Relaxed structures: R-3 CaSnF6(01-12) on Pbca HfO2(011)

2 cells of CaSnF6(01-12) on 1 of HfO2(011), with [2-1-10] along [100]; the film is strained by −2.7% and −4.5% in the plane and +0.3% along its normal. The learned potential PET-MAD placed the film on the substrate, for up to three pairs of terminations. DFT then relaxed up to 6 Å on each side of the interface, with the rest of the substrate held and the rest of the film rigid, and the same atoms of each slab alone.

The interface (10 Ca, 60 F, 32 Hf, 64 O and 10 Sn atoms), relaxed in r2SCAN+rVV10:
176
Lattice="5.037 0 0 0 11.2489 0 0 0 51.2" pbc="T T F"
O 0.531 0.666 6.672
O 2.388 6.559 6.812
Hf 1.381 4.963 7.375
O 2.559 3.293 7.459
Hf 4.285 10.659 7.463
O 0.095 3.296 7.576
O 0.124 8.842 7.609
O 2.68 9.297 7.751
O 4.642 5.66 8.019
Hf 3.68 7.471 8.06
Hf 1.297 1.777 8.159
O 3.07 0.688 8.384
Hf 3.849 3.843 9.051
O 2.065 5.073 9.21
O 0.369 11.083 9.152
Hf 1.353 9.248 9.356
O 2.563 7.576 9.836
O 0.026 7.657 9.82
O 0.064 2.301 9.915
O 2.558 2.433 10.092
O 3.097 10.027 10.346
Hf 3.752 0.721 10.404
O 4.475 5.002 10.682
Hf 1.214 6.138 10.751
Hf 3.833 8.391 11.437
O 0.644 9.457 11.428
Hf 1.23 2.569 11.753
O 1.879 4.489 11.866
O 2.506 0.842 12.068
O 5.025 0.785 12.176
O 2.506 6.882 12.285
O 5.025 6.825 12.393
O 4.375 3.171 12.612
Hf 3.749 5.109 12.691
O 3.181 9.522 12.992
Hf 1.288 10.563 13.015
Hf 3.749 1.519 13.756
O 1.856 2.561 13.779
Hf 1.288 6.974 14.08
O 0.662 8.912 14.159
O 0.012 5.258 14.378
O 2.531 5.201 14.486
O 0.012 0.049 14.595
O 2.531 11.241 14.703
O 3.181 7.588 14.922
Hf 3.807 9.525 15.001
O 4.375 2.689 15.302
Hf 1.23 3.731 15.325
Hf 3.807 5.936 16.066
O 0.662 6.977 16.089
Hf 1.23 0.142 16.39
O 1.856 2.079 16.469
O 2.506 9.674 16.688
O 5.025 9.617 16.796
O 2.506 4.465 16.905
O 5.025 4.408 17.013
O 4.375 0.755 17.232
Hf 3.749 2.692 17.311
O 3.181 7.105 17.612
Hf 1.288 8.147 17.635
O 1.856 0.144 18.399
Hf 3.749 10.352 18.375
Hf 1.288 4.558 18.7
O 0.662 6.495 18.779
O 0.012 2.841 18.997
O 2.531 2.785 19.106
O 0.012 8.881 19.215
O 2.549 8.829 19.313
O 3.171 5.165 19.531
Hf 3.809 7.094 19.623
Hf 1.21 1.282 19.949
O 4.389 0.219 19.965
Hf 3.813 3.53 20.664
O 0.598 4.609 20.721
Hf 1.277 8.957 20.977
O 1.939 10.906 21.061
O 2.483 7.228 21.256
O 5 7.331 21.419
O 5.008 1.989 21.61
O 2.473 2.075 21.551
Hf 3.695 0.372 22.045
O 3.04 4.575 22.232
O 4.674 9.814 22.216
Hf 1.237 5.795 22.321
O 1.981 8.999 22.944
Hf 3.753 7.876 23.104
Hf 1.338 2.19 23.299
O 0.494 4.009 23.469
O 2.387 0.381 23.728
O 4.966 6.364 23.747
O 4.926 0.767 23.829
O 2.514 6.423 23.848
Hf 3.716 4.75 24.122
Hf 0.799 10.161 24.052
O 2.881 2.918 24.442
O 4.493 8.862 24.649
F 2.109 9.532 25.603
Ca 3.593 1.245 25.774
F 2.515 5.087 25.915
F 0.6 2.511 26.083
F 0.076 10.822 26.325
F 4.931 5.04 26.375
F 0.59 7.972 27.145
Sn 1.391 3.977 27.2
Ca 3.676 6.834 27.247
F 2.361 0.189 27.448
F 2.985 2.883 27.38
Sn 1.367 9.767 27.452
F 2.954 8.772 28.044
F 1.99 5.574 28.202
F 0.477 3.492 28.834
F 0.417 9.777 29.118
F 4.313 0.942 29.409
F 4.367 6.512 29.358
F 2.9 4.437 30.517
F 1.926 7.091 30.486
F 2.863 10.052 30.519
F 1.873 1.44 30.563
Sn 3.538 0.562 31.137
Ca 1.019 3.376 31.138
Sn 3.538 6.187 31.137
Ca 1.019 9 31.138
F 4.246 2.273 31.781
F 0.123 5.282 31.779
F 4.246 7.898 31.781
F 0.123 10.906 31.779
F 2.74 0.245 32.917
F 2.74 5.87 32.917
F 1.818 3.049 33.232
F 1.818 8.674 33.232
F 0.307 1.027 34.366
F 4.441 3.649 34.365
F 0.307 6.651 34.366
F 4.441 9.273 34.365
Sn 1.019 2.735 35.012
Ca 3.538 5.549 35.013
Sn 1.019 8.36 35.012
Ca 3.538 11.173 35.013
F 2.641 1.831 35.654
F 1.728 4.446 35.656
F 2.641 7.455 35.654
F 1.728 10.071 35.656
F 0.221 2.418 36.792
F 0.221 8.043 36.792
F 4.337 5.222 37.107
F 4.337 10.847 37.107
F 1.923 0.198 38.24
F 2.825 3.2 38.241
F 1.923 5.822 38.24
F 2.825 8.824 38.241
Ca 1.019 2.098 38.888
Sn 3.538 4.908 38.887
Ca 1.019 7.722 38.888
Sn 3.538 10.533 38.887
F 4.203 1.021 39.517
F 0.12 4.013 39.524
F 4.203 6.645 39.517
F 0.12 9.637 39.524
F 2.685 4.586 40.639
F 2.685 10.211 40.639
F 1.624 1.783 41.061
F 1.624 7.407 41.061
F 4.257 2.405 42.149
F 0.145 5.323 42.109
F 4.257 8.03 42.149
F 0.145 10.947 42.109
Ca 3.319 4.288 42.734
Ca 3.319 9.912 42.734
Sn 0.8 1.431 42.832
Sn 0.8 7.056 42.832
F 2.449 0.533 43.427
F 2.449 6.157 43.427
F 1.533 3.166 43.477
F 1.533 8.79 43.477
F 4.946 1.035 44.487
F 4.946 6.66 44.487

The strained slab of R-3 CaSnF6(01-12) alone (10 Ca, 60 F and 10 Sn atoms), relaxed in r2SCAN+rVV10:
80
Lattice="5.037 0 0 0 11.2489 0 0 0 32" pbc="T T F"
F 2.233 10.887 6.652
F 2.635 3.212 6.832
F 0.624 8.252 6.963
F 0.163 5.069 7.271
F 4.714 10.719 7.628
F 0.371 2.311 7.825
Ca 3.462 1.238 8.042
Sn 1.345 9.781 8.002
Sn 1.449 3.919 8.229
Ca 4.315 6.93 8.197
F 2.931 8.631 8.25
F 2.469 5.615 8.411
F 1.979 11.192 9.2
F 2.66 2.869 9.367
F 0.529 8.881 9.585
F 0.419 4.169 9.889
F 4.316 0.881 10.245
F 4.411 6.598 10.321
F 1.916 7.092 11.343
F 2.856 4.468 11.4
F 1.832 1.412 11.503
F 2.902 10.021 11.452
Sn 3.517 0.567 12.014
Ca 0.998 3.38 12.016
Sn 3.517 6.191 12.014
Ca 0.998 9.005 12.016
F 4.225 2.278 12.658
F 0.102 5.287 12.656
F 4.225 7.902 12.658
F 0.102 10.911 12.656
F 2.719 0.249 13.794
F 2.719 5.874 13.794
F 1.797 3.054 14.109
F 1.797 8.678 14.109
F 0.286 1.031 15.244
F 4.42 3.653 15.243
F 0.286 6.656 15.244
F 4.42 9.278 15.243
Sn 0.998 2.74 15.889
Ca 3.517 5.553 15.891
Sn 0.998 8.364 15.889
Ca 3.517 11.178 15.891
F 2.62 1.835 16.531
F 1.707 4.451 16.533
F 2.62 7.46 16.531
F 1.707 10.075 16.533
F 0.2 2.423 17.669
F 0.2 8.047 17.669
F 4.316 5.227 17.984
F 4.316 10.851 17.984
F 1.902 0.202 19.118
F 2.804 3.204 19.119
F 1.902 5.826 19.118
F 2.804 8.829 19.119
Ca 0.998 2.102 19.766
Sn 3.517 4.913 19.764
Ca 0.998 7.726 19.766
Sn 3.517 10.537 19.764
F 4.182 1.025 20.394
F 0.099 4.017 20.402
F 4.182 6.65 20.394
F 0.099 9.642 20.402
F 2.664 4.591 21.516
F 2.664 10.215 21.516
F 1.603 1.787 21.939
F 1.603 7.412 21.939
F 4.236 2.41 23.027
F 0.124 5.327 22.986
F 4.236 8.034 23.027
F 0.124 10.951 22.986
Ca 3.298 4.292 23.612
Ca 3.298 9.916 23.612
Sn 0.779 1.436 23.709
Sn 0.779 7.06 23.709
F 2.428 0.537 24.304
F 2.428 6.162 24.304
F 1.512 3.17 24.354
F 1.512 8.794 24.354
F 4.925 1.04 25.365
F 4.925 6.664 25.365
